Relaxed structures: Amm2 BaTiO3(010) on F-43m TiNiSn(110)

1 cell of BaTiO3(010) on 1 of TiNiSn(110), with [100] along [1-10]; the film is strained by +4.9% and +3.7% in the plane and −1.3% along its normal. The learned potential PET-MAD placed the film on the substrate, for up to three pairs of terminations. DFT then relaxed up to 6 Å on each side of the interface, with the rest of the substrate held and the rest of the film rigid, and the same atoms of each slab alone.

The interface (7 Ba, 11 Ni, 21 O, 11 Sn and 18 Ti atoms), relaxed in r2SCAN+rVV10:
68
Lattice="4.1671 0 0 0 5.8931 0 0 0 56" pbc="T T F"
Sn 0.001 2.871 7.155
Ni 2.085 4.353 7.431
Ti 0.001 5.792 7.443
Ti 2.086 2.945 9.347
Sn 2.084 0.012 9.418
Ni 0 1.463 9.379
Ti 0.001 0.003 11.476
Sn 0 2.948 11.454
Ni 2.084 4.418 11.473
Sn 2.084 0 13.539
Ni 0 1.473 13.539
Ti 2.084 2.947 13.539
Ti 0 0 15.623
Sn 0 2.947 15.623
Ni 2.084 4.42 15.623
Sn 2.084 0 17.706
Ni 0 1.473 17.706
Ti 2.084 2.947 17.706
Ti 0 0 19.79
Sn 0 2.947 19.79
Ni 2.084 4.42 19.79
Sn 2.084 0 21.873
Ni 0 1.473 21.873
Ti 2.084 2.947 21.873
Sn 0 2.968 23.949
Ni 2.083 4.441 23.948
Ti 4.166 0.018 23.958
Sn 2.082 0.076 25.987
Ni 4.166 1.506 26.032
Ti 2.084 3.004 26.053
Ni 2.082 4.402 27.948
Ti 4.164 5.753 28.02
Sn 0.002 2.924 28.193
O 4.159 0.085 29.834
Ba 2.151 1.572 30.865
O 1.987 4.466 31.113
Ti 0.203 4.604 31.136
O 4.147 2.912 32.277
O 4.165 5.884 32.486
O 1.994 1.577 33.737
Ti 0.178 1.691 33.739
Ba 2.188 4.568 33.822
O 0.001 2.997 35.092
O 0.01 0.077 35.219
Ba 2.176 1.66 36.563
O 2.009 4.521 36.562
Ti 0.168 4.704 36.564
O 0.01 0.023 37.947
O 0.008 2.971 37.974
O 2.009 1.575 39.36
Ti 0.168 1.757 39.361
Ba 2.176 4.607 39.36
O 0.01 2.969 40.745
O 0.008 0.024 40.771
Ba 2.176 1.66 42.158
O 2.009 4.521 42.157
Ti 0.168 4.704 42.159
O 0.01 0.023 43.542
O 0.008 2.971 43.569
Ba 2.18 4.571 44.914
O 2.005 1.587 44.983
Ti 0.177 1.737 44.986
O 0.012 0.045 46.213
O 4.157 2.89 46.441
Ti 0.154 4.827 47.639
O 2.013 4.452 47.688
Ba 2.173 1.591 47.827
O 0.024 0.17 48.85

The strained slab of Amm2 BaTiO3(010) alone (7 Ba, 21 O and 7 Ti atoms), relaxed in r2SCAN+rVV10:
35
Lattice="4.1671 0 0 0 5.8931 0 0 0 32" pbc="T T F"
O 0.018 0.255 6.519
Ba 2.164 1.687 7.522
O 2.017 4.59 7.712
Ti 0.153 4.929 7.749
O 4.16 2.998 8.875
O 0.02 0.162 9.168
O 2.009 1.722 10.364
Ti 0.18 1.871 10.361
Ba 2.176 4.706 10.456
O 0.006 3.151 11.721
O 0.013 0.203 11.868
Ba 2.179 1.789 13.204
O 2.011 4.65 13.203
Ti 0.171 4.833 13.205
O 0.013 0.151 14.588
O 0.011 3.1 14.614
O 2.011 1.703 16
Ti 0.171 1.886 16.002
Ba 2.179 4.735 16.001
O 0.011 0.153 17.412
O 0.013 3.098 17.385
Ba 2.179 1.789 18.798
O 2.011 4.65 18.798
Ti 0.171 4.833 18.799
O 0.013 0.151 20.183
O 0.011 3.1 20.209
O 2.008 1.716 21.623
Ti 0.18 1.865 21.626
Ba 2.183 4.7 21.555
O 0.015 0.174 22.854
O 4.16 3.019 23.082
O 2.016 4.581 24.329
Ti 0.157 4.955 24.28
Ba 2.176 1.719 24.468
O 0.027 0.299 25.491
